Relaxed structures from a DFT study of the reaction O-SiCl3* + H2O → O-SiCl2(OH)* + HCl (co-reactant's ligand exchange; following O-H* + SiCl4 → O-SiCl3* + HCl; the grafted Si is bonded to one O of the surface) on amorphous SiO2 with 4.1 OH per nm²

They can include metastable forms and reference structures, such as a clean host or a free molecule. Learned potentials proposed many of the starting structures, and made any amorphous part.

A slab (Cl3H11O60Si30), relaxed in r2SCAN+rVV10 with the first 34 atoms held:
104
Lattice="12.0481 0 0 -0.1842 12.0409 0 0 0 25" pbc="T T F"
H 6.495 8.504 6
H 1.397 2.37 6.221
H 5.891 4.253 6.189
H 11.44 11.547 6.235
O 0.269 11.591 6.618
O 0.771 2.226 6.933
O 8.161 3.645 7.092
H 10.633 4.226 7.212
Si 6.606 3.958 7.436
Si 6.571 8.685 7.449
Si 0.771 0.764 7.654
O 7.192 10.182 7.744
H 2.94 4.14 7.884
Si 9.444 3.98 8.027
O 5.941 2.668 8.148
O 7.549 7.546 8.092
O 5.076 8.57 8.086
O 2.237 0.405 8.21
O 6.488 5.182 8.481
O 9.145 0.083 8.704
O 11.695 0.874 8.784
O 9.067 5.368 8.81
O 3.884 10.753 8.875
O 9.703 2.679 8.951
Si 7.654 6.183 8.968
Si 7.948 10.878 9.001
Si 3.326 0.06 9.347
Si 10.2 1.178 9.301
Si 4.285 9.267 9.312
O 8.806 9.659 9.647
O 2.968 8.441 9.835
O 6.863 11.426 10.101
O 5.329 9.28 10.562
O 2.308 11.819 10.685
Si 3.006 4.291 9.332
O 2.989 5.886 9.476
O 4.472 1.166 9.663
Si 5.365 2.519 9.669
O 4.38 3.75 9.986
O 1.802 3.574 10.151
O 7.332 6.409 10.544
Si 2.842 7.025 10.58
O 6.53 2.646 10.808
O 10.36 1.089 10.901
Si 9.198 9.472 11.213
O 1.401 6.809 11.298
O 10.699 9.968 11.466
O 11.737 3.262 11.576
O 4.127 7.035 11.584
Si 1.304 3.304 11.672
O 9 7.961 11.727
Si 7.115 11.498 11.706
O 9.063 3.185 11.765
Si 10.459 2.345 11.925
Si 4.956 8.407 11.911
O 7.975 0.875 11.999
Si 7.626 2.445 11.99
Si 7.652 7.086 11.97
Si 2.012 0.283 12.139
O 8.188 10.37 12.099
O 1.963 1.916 12.227
O 0.332 11.786 12.34
O 6.405 8.005 12.479
O 1.701 4.576 12.629
O 5.876 11.364 12.743
Si 1.174 6.116 12.751
Si 11.462 10.543 12.766
O 3.977 9.268 12.858
O 7.914 6.08 13.21
O 11.701 6.137 13.342
O 0.301 9.297 13.289
O 2.752 11.621 13.272
O 10.707 1.794 13.417
O 7.18 2.763 13.515
O 1.962 7.14 13.751
O 10.406 11.156 13.845
Si 3.367 10.283 13.963
Si 1.182 8.451 14.358
Si 5.934 11.349 14.396
Si 10.318 0.61 14.452
O 8.734 0.801 14.726
Si 7.461 1.834 14.844
Si 8.142 6.574 14.753
Si 11.219 6.578 14.847
O 9.694 7.04 14.843
H 8.026 10.71 14.789
O 2.294 9.486 14.89
O 7.132 10.369 14.91
O 4.564 10.719 14.939
O 6.218 0.805 14.971
H 7.162 8.654 15.072
O 7.153 7.704 15.294
O 0.109 7.8 15.393
O 11.205 0.662 15.792
Cl 1.488 3.254 15.815
O 7.87 5.324 15.775
O 11.376 5.302 15.835
H 7.772 3.698 15.98
O 7.627 2.743 16.142
H 11.112 1.4 16.403
H 7.344 5.61 16.529
Si 0.2 4.423 16.844
Cl 10.954 3.241 17.883
Cl 1.216 5.596 18.135

A slab (Cl3H11O60Si30), relaxed in r2SCAN+rVV10 with the first 34 atoms held:
104
Lattice="12.0481 0 0 -0.1842 12.0409 0 0 0 25" pbc="T T F"
H 6.495 8.504 6
H 1.397 2.37 6.221
H 5.891 4.253 6.189
H 11.44 11.547 6.236
O 0.269 11.59 6.618
O 0.771 2.226 6.933
O 8.161 3.645 7.092
H 10.634 4.226 7.212
Si 6.606 3.958 7.436
Si 6.571 8.685 7.449
Si 0.771 0.764 7.654
O 7.192 10.182 7.744
H 2.94 4.14 7.884
Si 9.444 3.98 8.027
O 5.941 2.668 8.148
O 7.549 7.546 8.092
O 5.076 8.57 8.086
O 2.237 0.405 8.21
O 6.488 5.182 8.481
O 9.145 0.083 8.704
O 11.695 0.874 8.784
O 9.067 5.368 8.81
O 3.884 10.753 8.875
O 9.703 2.679 8.951
Si 7.654 6.183 8.968
Si 7.948 10.878 9
Si 3.326 0.06 9.346
Si 10.2 1.178 9.301
Si 4.285 9.267 9.312
O 8.806 9.659 9.647
O 2.968 8.441 9.835
O 6.863 11.426 10.101
O 5.329 9.28 10.562
O 2.308 11.819 10.685
Si 3.015 4.295 9.329
O 3.011 5.891 9.461
O 4.471 1.164 9.66
Si 5.366 2.515 9.67
O 4.383 3.747 9.988
O 1.804 3.593 10.151
O 7.322 6.42 10.536
Si 2.851 7.021 10.573
O 6.527 2.622 10.812
O 10.354 1.097 10.902
Si 9.198 9.471 11.214
O 1.407 6.788 11.28
O 10.687 9.993 11.495
O 11.732 3.281 11.557
O 4.134 7.03 11.578
Si 1.301 3.312 11.667
O 9.002 7.959 11.714
Si 7.109 11.49 11.705
O 9.041 3.184 11.77
Si 10.451 2.37 11.908
Si 4.961 8.402 11.912
O 7.967 0.863 12.037
Si 7.609 2.436 12.011
Si 7.656 7.082 11.967
Si 2.013 0.282 12.141
O 8.186 10.365 12.102
O 1.951 1.915 12.21
O 0.335 11.786 12.38
O 6.408 7.999 12.489
O 1.702 4.573 12.639
Si 1.182 6.12 12.747
O 5.868 11.321 12.728
O 3.966 9.261 12.846
Si 11.434 10.566 12.805
O 7.94 6.048 13.168
O 2.763 11.625 13.272
O 10.715 1.825 13.4
O 11.721 6.132 13.356
O 0.237 9.31 13.358
O 7.141 2.76 13.525
O 1.97 7.17 13.717
O 10.369 11.214 13.873
Si 3.371 10.277 13.958
Si 10.286 0.683 14.447
Si 1.177 8.45 14.37
Si 5.954 11.277 14.381
H 8.023 10.421 14.542
Si 8.241 6.457 14.728
O 8.751 0.937 14.825
Si 11.198 6.603 14.844
O 9.706 7.184 14.75
O 6.231 0.73 14.947
Si 7.384 1.856 14.881
O 2.287 9.494 14.883
O 7.129 10.259 14.866
O 4.573 10.678 14.938
H 7.032 8.334 15.14
O 7.113 7.395 15.366
O 0.153 7.758 15.423
Cl 1.339 2.874 15.494
O 8.358 5.103 15.623
O 11.206 0.846 15.769
H 11.856 4.721 15.943
H 9.26 4.94 15.946
O 11.111 5.326 15.853
H 7.544 3.702 16.076
O 7.314 2.759 16.189
Si 0.357 1.47 16.616
Cl 1.67 0.023 17.108
Cl 11.671 2.38 18.26

A slab (Cl3H11O60Si30), relaxed in r2SCAN+rVV10 with the first 34 atoms held:
104
Lattice="12.0481 0 0 -0.1842 12.0409 0 0 0 25" pbc="T T F"
H 6.495 8.504 6
H 1.397 2.37 6.221
H 5.891 4.253 6.189
H 11.44 11.547 6.235
O 0.269 11.591 6.618
O 0.771 2.226 6.933
O 8.161 3.645 7.092
H 10.633 4.226 7.212
Si 6.606 3.958 7.436
Si 6.571 8.685 7.449
Si 0.771 0.764 7.654
O 7.192 10.182 7.744
H 2.94 4.14 7.884
Si 9.444 3.98 8.027
O 5.941 2.668 8.148
O 7.549 7.546 8.092
O 5.076 8.57 8.086
O 2.237 0.405 8.21
O 6.488 5.182 8.481
O 9.145 0.083 8.704
O 11.695 0.874 8.784
O 9.067 5.368 8.81
O 3.884 10.753 8.875
O 9.703 2.679 8.951
Si 7.654 6.183 8.968
Si 7.948 10.878 9.001
Si 3.326 0.06 9.347
Si 10.2 1.178 9.301
Si 4.285 9.267 9.312
O 8.806 9.659 9.647
O 2.968 8.441 9.835
O 6.863 11.426 10.101
O 5.329 9.28 10.562
O 2.308 11.819 10.685
Si 3.015 4.295 9.329
O 3.01 5.891 9.462
O 4.471 1.165 9.66
Si 5.366 2.515 9.67
O 4.383 3.747 9.988
O 1.804 3.592 10.15
O 7.322 6.419 10.536
Si 2.85 7.021 10.573
O 6.527 2.621 10.812
O 10.354 1.097 10.902
Si 9.198 9.471 11.214
O 1.405 6.789 11.279
O 10.686 9.993 11.496
O 11.731 3.281 11.557
O 4.134 7.03 11.578
Si 1.301 3.312 11.666
O 9.001 7.959 11.714
Si 7.108 11.491 11.705
O 9.041 3.183 11.771
Si 10.45 2.369 11.908
Si 4.961 8.402 11.911
O 7.969 0.862 12.037
Si 7.609 2.435 12.011
Si 7.655 7.082 11.967
Si 2.013 0.282 12.141
O 8.184 10.364 12.103
O 1.951 1.915 12.21
O 0.335 11.786 12.38
O 6.408 7.999 12.489
O 1.702 4.574 12.638
Si 1.181 6.121 12.745
O 5.867 11.323 12.727
O 3.967 9.262 12.846
Si 11.434 10.566 12.806
O 7.94 6.049 13.169
O 2.763 11.625 13.272
O 10.716 1.825 13.4
O 11.72 6.131 13.356
O 0.237 9.311 13.359
O 7.139 2.759 13.525
O 1.969 7.169 13.718
O 10.368 11.214 13.874
Si 3.371 10.277 13.958
Si 10.286 0.683 14.448
Si 1.177 8.45 14.371
Si 5.954 11.278 14.381
H 8.017 10.407 14.513
Si 8.24 6.459 14.729
O 9.705 7.187 14.749
O 8.751 0.94 14.826
Si 11.196 6.603 14.843
O 6.231 0.73 14.949
Si 7.383 1.857 14.882
O 2.287 9.494 14.883
O 7.13 10.259 14.861
O 4.573 10.678 14.939
H 7.03 8.335 15.142
O 7.111 7.396 15.365
O 0.151 7.758 15.422
Cl 1.322 2.891 15.484
O 8.358 5.105 15.624
O 11.206 0.847 15.771
H 11.844 4.707 15.919
H 9.262 4.943 15.943
O 11.108 5.326 15.851
H 7.544 3.704 16.076
O 7.313 2.761 16.189
Si 0.367 1.468 16.606
Cl 1.699 0.025 17.057
Cl 11.705 2.353 18.273

A slab (Cl3H13O61Si30), relaxed in r2SCAN+rVV10 with the first 34 atoms held:
107
Lattice="12.0481 0 0 -0.1842 12.0409 0 0 0 25" pbc="T T F"
H 6.495 8.504 6
H 1.397 2.37 6.221
H 5.891 4.253 6.189
H 11.44 11.547 6.235
O 0.269 11.591 6.618
O 0.771 2.226 6.933
O 8.161 3.645 7.092
H 10.633 4.226 7.212
Si 6.606 3.958 7.436
Si 6.571 8.685 7.449
Si 0.771 0.764 7.654
O 7.192 10.182 7.744
H 2.94 4.14 7.884
Si 9.444 3.98 8.027
O 5.941 2.668 8.148
O 7.549 7.546 8.092
O 5.076 8.57 8.086
O 2.237 0.405 8.21
O 6.488 5.182 8.481
O 9.145 0.083 8.704
O 11.695 0.874 8.784
O 9.067 5.368 8.81
O 3.884 10.753 8.875
O 9.703 2.679 8.951
Si 7.654 6.183 8.968
Si 7.948 10.878 9.001
Si 3.326 0.06 9.347
Si 10.2 1.178 9.301
Si 4.285 9.267 9.312
O 8.806 9.659 9.647
O 2.968 8.441 9.835
O 6.863 11.426 10.101
O 5.329 9.28 10.562
O 2.308 11.819 10.685
Si 3.012 4.296 9.33
O 3.013 5.891 9.467
O 4.471 1.163 9.66
Si 5.366 2.513 9.67
O 4.378 3.742 9.989
O 1.794 3.603 10.151
O 7.324 6.416 10.54
Si 2.851 7.024 10.575
O 6.522 2.621 10.818
O 10.35 1.093 10.901
Si 9.204 9.47 11.209
O 1.403 6.797 11.28
O 10.701 9.978 11.468
O 11.721 3.277 11.564
O 4.128 7.037 11.587
Si 1.289 3.316 11.665
O 9.009 7.955 11.708
Si 7.112 11.476 11.715
O 9.036 3.177 11.778
Si 10.443 2.358 11.915
Si 4.959 8.41 11.915
O 7.964 0.855 12.039
Si 7.605 2.425 12.015
Si 7.659 7.091 11.965
Si 2.006 0.292 12.132
O 8.196 10.359 12.092
O 1.949 1.925 12.207
O 0.328 11.795 12.343
O 6.405 7.998 12.49
O 1.682 4.579 12.642
Si 1.17 6.127 12.741
Si 11.443 10.566 12.772
O 5.881 11.305 12.753
O 3.965 9.27 12.851
O 7.953 6.075 13.186
O 11.701 6.152 13.344
O 0.253 9.312 13.329
O 2.741 11.633 13.267
O 10.706 1.81 13.405
O 7.142 2.745 13.533
O 1.957 7.162 13.727
O 10.391 11.202 13.844
Si 3.361 10.294 13.953
Si 10.29 0.648 14.446
Si 1.177 8.46 14.358
Si 5.959 11.267 14.41
Si 8.231 6.499 14.741
O 8.764 0.924 14.843
Si 11.195 6.618 14.834
O 9.706 7.234 14.787
Si 7.404 1.845 14.889
O 2.283 9.499 14.88
O 7.074 10.207 14.88
O 4.539 10.722 14.94
O 6.256 0.718 14.986
H 6.986 8.375 15.065
O 7.122 7.46 15.374
O 0.135 7.786 15.413
H 7.916 10.378 15.357
Cl 1.302 2.913 15.503
O 8.342 5.164 15.664
O 11.227 0.824 15.757
H 11.811 4.679 15.849
O 11.106 5.339 15.837
H 9.706 9.251 15.782
H 9.25 4.976 15.953
H 7.551 3.715 16.06
O 7.351 2.768 16.187
O 9.351 10.022 16.246
Si 0.374 1.448 16.599
Cl 1.743 0.031 17.025
H 9.108 9.694 17.117
Cl 11.703 2.288 18.288

A slab (Cl3H13O61Si30), relaxed in r2SCAN+rVV10 with the first 34 atoms held:
107
Lattice="12.0481 0 0 -0.1842 12.0409 0 0 0 25" pbc="T T F"
H 6.495 8.504 6
H 1.397 2.37 6.221
H 5.891 4.253 6.189
H 11.44 11.547 6.235
O 0.269 11.591 6.618
O 0.771 2.226 6.933
O 8.161 3.645 7.092
H 10.633 4.226 7.212
Si 6.606 3.958 7.436
Si 6.571 8.685 7.449
Si 0.771 0.764 7.654
O 7.192 10.182 7.744
H 2.94 4.14 7.884
Si 9.444 3.98 8.027
O 5.941 2.668 8.148
O 7.549 7.546 8.092
O 5.076 8.57 8.086
O 2.237 0.405 8.21
O 6.488 5.182 8.481
O 9.145 0.083 8.704
O 11.695 0.874 8.784
O 9.067 5.368 8.81
O 3.884 10.753 8.875
O 9.703 2.679 8.951
Si 7.654 6.183 8.968
Si 7.948 10.878 9.001
Si 3.326 0.06 9.347
Si 10.2 1.178 9.301
Si 4.285 9.267 9.312
O 8.806 9.659 9.647
O 2.968 8.441 9.835
O 6.863 11.426 10.101
O 5.329 9.28 10.562
O 2.308 11.819 10.685
Si 3.019 4.294 9.328
O 3.024 5.89 9.459
O 4.472 1.163 9.66
Si 5.368 2.511 9.67
O 4.384 3.742 9.99
O 1.803 3.595 10.146
O 7.317 6.415 10.538
Si 2.854 7.019 10.569
O 6.532 2.615 10.808
O 10.352 1.097 10.902
Si 9.196 9.465 11.214
O 1.407 6.782 11.268
O 10.685 9.982 11.497
O 11.728 3.286 11.555
O 4.131 7.034 11.581
Si 1.298 3.312 11.661
O 9.003 7.948 11.709
Si 7.11 11.479 11.713
O 9.041 3.177 11.782
Si 10.453 2.365 11.912
Si 4.956 8.408 11.912
Si 7.607 2.428 12.013
Si 7.65 7.087 11.963
Si 2 0.281 12.134
O 7.962 0.855 12.052
O 8.175 10.346 12.094
O 1.941 1.914 12.205
O 0.327 11.777 12.362
O 6.406 8.007 12.486
O 1.711 4.57 12.634
Si 1.191 6.117 12.735
O 5.869 11.307 12.742
Si 11.423 10.565 12.808
O 3.967 9.268 12.851
O 7.926 6.057 13.178
O 2.744 11.628 13.269
O 10.732 1.821 13.401
O 11.732 6.117 13.351
O 0.226 9.309 13.371
O 7.122 2.77 13.519
O 1.974 7.173 13.703
O 10.374 11.225 13.872
Si 3.361 10.288 13.955
Si 10.277 0.682 14.449
Si 1.179 8.448 14.365
Si 5.948 11.294 14.396
Si 8.266 6.464 14.719
H 7.179 9.442 14.668
Si 11.225 6.58 14.843
O 9.737 7.169 14.758
O 8.767 1.017 14.852
Si 7.377 1.884 14.885
O 2.285 9.493 14.882
O 7.174 10.379 14.933
O 4.545 10.719 14.939
O 6.243 0.74 14.967
O 7.155 7.507 15.238
O 0.174 7.736 15.428
Cl 1.337 2.869 15.488
O 8.367 5.14 15.664
O 11.204 0.837 15.775
O 11.133 5.297 15.844
H 11.856 4.66 15.886
H 9.28 4.933 15.93
H 7.521 3.736 16.079
H 7.271 7.886 16.144
O 7.262 2.8 16.184
Si 0.372 1.446 16.602
H 7.459 9.809 16.797
Cl 1.515 12.037 17.053
O 7.468 9.04 17.389
H 8.294 9.093 17.875
Cl 11.725 2.33 18.281

A slab (Cl3H13O61Si30), relaxed in r2SCAN+rVV10 with the first 34 atoms held:
107
Lattice="12.0481 0 0 -0.1842 12.0409 0 0 0 25" pbc="T T F"
H 6.495 8.504 6
H 1.397 2.37 6.221
H 5.891 4.253 6.189
H 11.44 11.547 6.235
O 0.269 11.591 6.618
O 0.771 2.226 6.933
O 8.161 3.645 7.092
H 10.633 4.226 7.212
Si 6.606 3.958 7.436
Si 6.571 8.685 7.449
Si 0.771 0.764 7.654
O 7.192 10.182 7.744
H 2.94 4.14 7.884
Si 9.444 3.98 8.027
O 5.941 2.668 8.148
O 7.549 7.546 8.092
O 5.076 8.57 8.086
O 2.237 0.405 8.21
O 6.488 5.182 8.481
O 9.145 0.083 8.704
O 11.695 0.874 8.784
O 9.067 5.368 8.81
O 3.884 10.753 8.875
O 9.703 2.679 8.951
Si 7.654 6.183 8.968
Si 7.948 10.878 9.001
Si 3.326 0.06 9.347
Si 10.2 1.178 9.301
Si 4.285 9.267 9.312
O 8.806 9.659 9.647
O 2.968 8.441 9.835
O 6.863 11.426 10.101
O 5.329 9.28 10.562
O 2.308 11.819 10.685
Si 3.014 4.296 9.331
O 3.006 5.892 9.459
O 4.47 1.165 9.66
Si 5.364 2.515 9.667
O 4.385 3.748 9.988
O 1.808 3.593 10.16
O 7.326 6.42 10.535
Si 2.847 7.02 10.574
O 6.534 2.617 10.801
O 10.349 1.094 10.904
Si 9.2 9.474 11.215
O 1.403 6.784 11.281
O 10.681 10.015 11.5
O 11.737 3.265 11.562
O 4.137 7.023 11.572
Si 1.306 3.311 11.677
O 9.009 7.961 11.711
Si 7.106 11.488 11.703
O 9.045 3.175 11.781
Si 10.455 2.359 11.92
Si 4.966 8.394 11.906
Si 7.61 2.433 12.003
Si 7.664 7.081 11.966
Si 2.018 0.285 12.143
O 7.963 0.858 12.05
O 8.181 10.361 12.105
O 1.969 1.919 12.222
O 0.33 11.815 12.382
O 6.414 7.999 12.483
O 1.687 4.574 12.652
O 5.86 11.314 12.717
Si 1.164 6.122 12.751
O 3.972 9.253 12.838
Si 11.431 10.592 12.808
O 7.945 6.048 13.165
O 0.257 9.344 13.34
O 2.768 11.613 13.263
O 10.719 1.827 13.419
O 11.703 6.141 13.36
O 7.117 2.762 13.51
O 1.953 7.171 13.718
Si 3.377 10.266 13.949
O 10.363 11.233 13.882
Si 1.169 8.462 14.359
H 8.011 10.367 14.422
Si 5.955 11.263 14.367
Si 10.283 0.697 14.479
Si 8.234 6.455 14.732
O 9.688 7.199 14.757
O 7.149 10.265 14.844
O 6.224 0.717 14.934
O 8.749 0.984 14.859
Si 7.357 1.857 14.857
Si 11.185 6.624 14.853
O 2.305 9.475 14.875
O 4.58 10.663 14.934
H 7.035 8.34 15.135
O 7.097 7.399 15.353
O 0.122 7.811 15.405
O 8.282 5.091 15.603
Cl 1.24 2.949 15.733
O 11.185 0.827 15.819
H 11.712 4.629 15.85
O 11.139 5.401 15.9
H 7.404 3.743 15.98
H 9.104 4.829 16.065
O 7.229 2.788 16.156
Si 0.425 1.301 16.63
Cl 1.645 11.895 16.616
H 8.883 2.853 17.14
O 9.735 3.317 17.115
H 10.006 3.433 18.028
Cl 0.004 1.695 18.57

A slab (Cl3H13O61Si30), relaxed in r2SCAN+rVV10 with the first 34 atoms held:
107
Lattice="12.0481 0 0 -0.1842 12.0409 0 0 0 25" pbc="T T F"
H 6.495 8.504 6
H 1.397 2.37 6.221
H 5.891 4.253 6.189
H 11.44 11.547 6.236
O 0.269 11.59 6.618
O 0.771 2.226 6.933
O 8.161 3.645 7.092
H 10.634 4.226 7.212
Si 6.606 3.958 7.436
Si 6.571 8.685 7.449
Si 0.771 0.764 7.654
O 7.192 10.182 7.744
H 2.94 4.14 7.884
Si 9.444 3.98 8.027
O 5.941 2.668 8.148
O 7.549 7.546 8.092
O 5.076 8.57 8.086
O 2.237 0.405 8.21
O 6.488 5.182 8.481
O 9.145 0.083 8.704
O 11.695 0.874 8.784
O 9.067 5.368 8.81
O 3.884 10.753 8.875
O 9.703 2.679 8.951
Si 7.654 6.183 8.968
Si 7.948 10.878 9
Si 3.326 0.06 9.346
Si 10.2 1.178 9.301
Si 4.285 9.267 9.312
O 8.806 9.659 9.647
O 2.968 8.441 9.835
O 6.863 11.426 10.101
O 5.329 9.28 10.562
O 2.308 11.819 10.685
Si 3.014 4.294 9.33
O 3.001 5.89 9.462
O 4.469 1.166 9.661
Si 5.364 2.516 9.668
O 4.386 3.751 9.987
O 1.812 3.577 10.151
O 7.325 6.419 10.535
Si 2.85 7.02 10.576
O 6.53 2.622 10.804
O 10.354 1.098 10.902
Si 9.197 9.474 11.216
O 1.412 6.786 11.291
O 11.734 3.28 11.548
O 10.68 10.006 11.51
O 4.142 7.025 11.571
Si 1.303 3.31 11.667
O 9.005 7.961 11.712
Si 7.107 11.493 11.705
O 9.041 3.185 11.773
Si 10.452 2.373 11.906
Si 4.968 8.396 11.909
O 7.968 0.865 12.035
Si 7.608 2.438 12.005
Si 7.663 7.079 11.966
Si 2.017 0.279 12.143
O 8.181 10.365 12.105
O 1.949 1.913 12.228
O 0.342 11.782 12.393
O 6.415 7.995 12.489
O 1.703 4.568 12.638
O 5.867 11.328 12.728
Si 1.187 6.117 12.761
Si 11.429 10.572 12.823
O 3.979 9.248 12.854
O 7.948 6.043 13.164
O 2.784 11.614 13.252
O 10.723 1.835 13.399
O 11.723 6.142 13.358
O 0.221 9.313 13.38
O 7.119 2.766 13.511
O 1.975 7.177 13.722
O 10.376 11.235 13.898
Si 3.377 10.27 13.955
Si 1.174 8.449 14.379
Si 5.953 11.283 14.381
Si 10.275 0.709 14.455
H 8.012 10.399 14.492
Si 8.258 6.443 14.725
O 9.71 7.195 14.74
O 8.735 0.968 14.812
O 6.217 0.738 14.948
Si 7.362 1.872 14.872
Si 11.198 6.595 14.853
O 2.285 9.501 14.881
O 7.133 10.27 14.866
O 4.574 10.679 14.941
H 7.024 8.297 15.149
O 7.115 7.36 15.375
O 0.161 7.748 15.436
O 8.4 5.085 15.61
H 1.746 3.366 15.706
O 11.162 0.938 15.791
O 11.108 5.321 15.85
O 1.518 4.286 15.884
H 9.316 4.926 15.905
H 11.941 4.815 15.979
Cl 2.069 0.932 16.123
H 7.566 3.712 16.065
O 7.27 2.784 16.174
H 2.136 4.574 16.563
Si 0.211 0.515 16.869
Cl -0.084 10.578 17.255
Cl 11.984 1.592 18.552

A slab (Cl3H11O60Si30), relaxed in r2SCAN+rVV10 with the first 34 atoms held:
104
Lattice="12.0481 0 0 -0.1842 12.0409 0 0 0 25" pbc="T T F"
H 6.495 8.504 6
H 1.397 2.37 6.221
H 5.891 4.253 6.189
H 11.44 11.547 6.236
O 0.269 11.59 6.618
O 0.771 2.226 6.933
O 8.161 3.645 7.092
H 10.634 4.226 7.212
Si 6.606 3.958 7.436
Si 6.571 8.685 7.449
Si 0.771 0.764 7.654
O 7.192 10.182 7.744
H 2.94 4.14 7.884
Si 9.444 3.98 8.027
O 5.941 2.668 8.148
O 7.549 7.546 8.092
O 5.076 8.57 8.086
O 2.237 0.405 8.21
O 6.488 5.182 8.481
O 9.145 0.083 8.704
O 11.695 0.874 8.784
O 9.067 5.368 8.81
O 3.884 10.753 8.875
O 9.703 2.679 8.951
Si 7.654 6.183 8.968
Si 7.948 10.878 9
Si 3.326 0.06 9.346
Si 10.2 1.178 9.301
Si 4.285 9.267 9.312
O 8.806 9.659 9.647
O 2.968 8.441 9.835
O 6.863 11.426 10.101
O 5.329 9.28 10.562
O 2.308 11.819 10.685
Si 3.014 4.295 9.332
O 3.008 5.89 9.46
O 4.473 1.164 9.662
Si 5.368 2.515 9.674
O 4.387 3.749 9.988
O 1.81 3.588 10.162
O 7.321 6.429 10.531
Si 2.852 7.019 10.575
O 6.52 2.616 10.837
O 10.337 1.087 10.903
Si 9.205 9.464 11.208
O 1.413 6.786 11.286
O 10.7 9.982 11.459
O 11.731 3.259 11.557
O 4.142 7.023 11.571
Si 1.3 3.308 11.677
O 9.005 7.959 11.719
Si 7.107 11.478 11.702
O 9.039 3.166 11.789
Si 10.451 2.352 11.917
Si 4.963 8.398 11.91
Si 7.605 2.43 12.034
Si 7.657 7.081 11.968
Si 2.014 0.28 12.143
O 7.944 0.852 12.077
O 8.199 10.367 12.1
O 1.956 1.913 12.226
O 0.331 11.791 12.363
O 6.413 8.008 12.486
O 1.685 4.568 12.652
O 5.855 11.28 12.705
Si 1.165 6.119 12.751
O 3.955 9.246 12.844
Si 11.451 10.547 12.769
O 7.934 6.034 13.149
O 11.7 6.154 13.336
O 0.275 9.305 13.303
O 2.759 11.614 13.272
O 10.723 1.794 13.404
O 7.169 2.748 13.571
O 1.962 7.153 13.734
O 10.366 11.171 13.834
Si 3.358 10.26 13.957
Si 10.326 0.628 14.436
Si 1.162 8.443 14.362
H 7.992 10.318 14.368
Si 5.95 11.236 14.354
Si 8.206 6.394 14.737
O 9.688 7.064 14.811
O 7.148 10.243 14.83
O 6.246 0.697 14.906
O 8.806 0.921 14.879
Si 7.424 1.787 14.877
Si 11.204 6.556 14.865
O 2.271 9.491 14.885
O 4.571 10.659 14.931
H 7.053 8.332 15.117
O 7.094 7.39 15.333
O 0.106 7.792 15.396
O 8.267 5.046 15.601
O 11.292 0.716 15.732
H 7.498 4.473 15.698
O 11.3 5.29 15.855
Cl 1.393 2.749 16.003
H 0.088 4.834 15.986
O 7.312 2.668 16.228
H 8.119 2.809 16.734
Si 12.016 1.572 16.869
Cl 10.662 2.738 17.829
Cl 0.856 0.33 18.177

A slab (Cl3H11O60Si30), relaxed in r2SCAN+rVV10 with the first 34 atoms held:
104
Lattice="12.0481 0 0 -0.1842 12.0409 0 0 0 25" pbc="T T F"
H 6.495 8.504 6
H 1.397 2.37 6.221
H 5.891 4.253 6.189
H 11.44 11.547 6.236
O 0.269 11.59 6.618
O 0.771 2.226 6.933
O 8.161 3.645 7.092
H 10.634 4.226 7.212
Si 6.606 3.958 7.436
Si 6.571 8.685 7.449
Si 0.771 0.764 7.654
O 7.192 10.182 7.744
H 2.94 4.14 7.884
Si 9.444 3.98 8.027
O 5.941 2.668 8.148
O 7.549 7.546 8.092
O 5.076 8.57 8.086
O 2.237 0.405 8.21
O 6.488 5.182 8.481
O 9.145 0.083 8.704
O 11.695 0.874 8.784
O 9.067 5.368 8.81
O 3.884 10.753 8.875
O 9.703 2.679 8.951
Si 7.654 6.183 8.968
Si 7.948 10.878 9
Si 3.326 0.06 9.346
Si 10.2 1.178 9.301
Si 4.285 9.267 9.312
O 8.806 9.659 9.647
O 2.968 8.441 9.835
O 6.863 11.426 10.101
O 5.329 9.28 10.562
O 2.308 11.819 10.685
Si 3.014 4.295 9.33
O 3.009 5.891 9.455
O 4.47 1.165 9.66
Si 5.365 2.516 9.668
O 4.385 3.749 9.987
O 1.809 3.591 10.159
O 7.327 6.419 10.536
Si 2.853 7.018 10.57
O 6.53 2.625 10.804
O 10.354 1.098 10.902
Si 9.199 9.476 11.216
O 1.41 6.781 11.279
O 10.684 10.003 11.51
O 11.733 3.279 11.555
O 4.14 7.023 11.57
Si 1.302 3.308 11.673
O 9.006 7.962 11.714
Si 7.107 11.492 11.705
O 9.041 3.184 11.774
Si 10.451 2.37 11.91
Si 4.965 8.396 11.909
O 7.964 0.866 12.034
Si 7.606 2.439 12.007
Si 7.662 7.082 11.966
Si 2.02 0.277 12.146
O 8.185 10.368 12.104
O 1.949 1.911 12.222
O 0.348 11.773 12.398
O 6.413 7.996 12.487
O 1.698 4.569 12.65
Si 1.185 6.119 12.747
O 5.867 11.319 12.727
Si 11.429 10.569 12.826
O 3.973 9.245 12.85
O 7.949 6.049 13.168
O 2.791 11.614 13.252
O 10.719 1.83 13.402
O 11.722 6.133 13.357
O 0.209 9.302 13.39
O 7.119 2.768 13.513
O 1.97 7.174 13.714
O 10.373 11.231 13.896
Si 3.381 10.27 13.955
Si 1.177 8.448 14.379
Si 5.955 11.279 14.38
Si 10.273 0.704 14.46
H 8.027 10.431 14.52
Si 8.247 6.456 14.728
O 8.728 0.957 14.804
Si 11.208 6.595 14.848
O 9.717 7.173 14.755
O 6.211 0.736 14.941
Si 7.36 1.867 14.871
O 2.287 9.499 14.878
O 7.141 10.274 14.866
O 4.581 10.666 14.94
H 7.043 8.339 15.14
O 7.124 7.4 15.366
O 0.174 7.731 15.44
O 8.353 5.101 15.623
O 11.148 0.93 15.8
O 11.116 5.312 15.853
H 9.248 4.928 15.956
H 7.522 3.71 16.068
Cl 2.048 0.953 16.153
O 7.278 2.769 16.179
H 11.907 4.859 16.152
Si 0.207 0.5 16.87
Cl -0.098 10.552 17.221
Cl 11.933 1.533 18.576
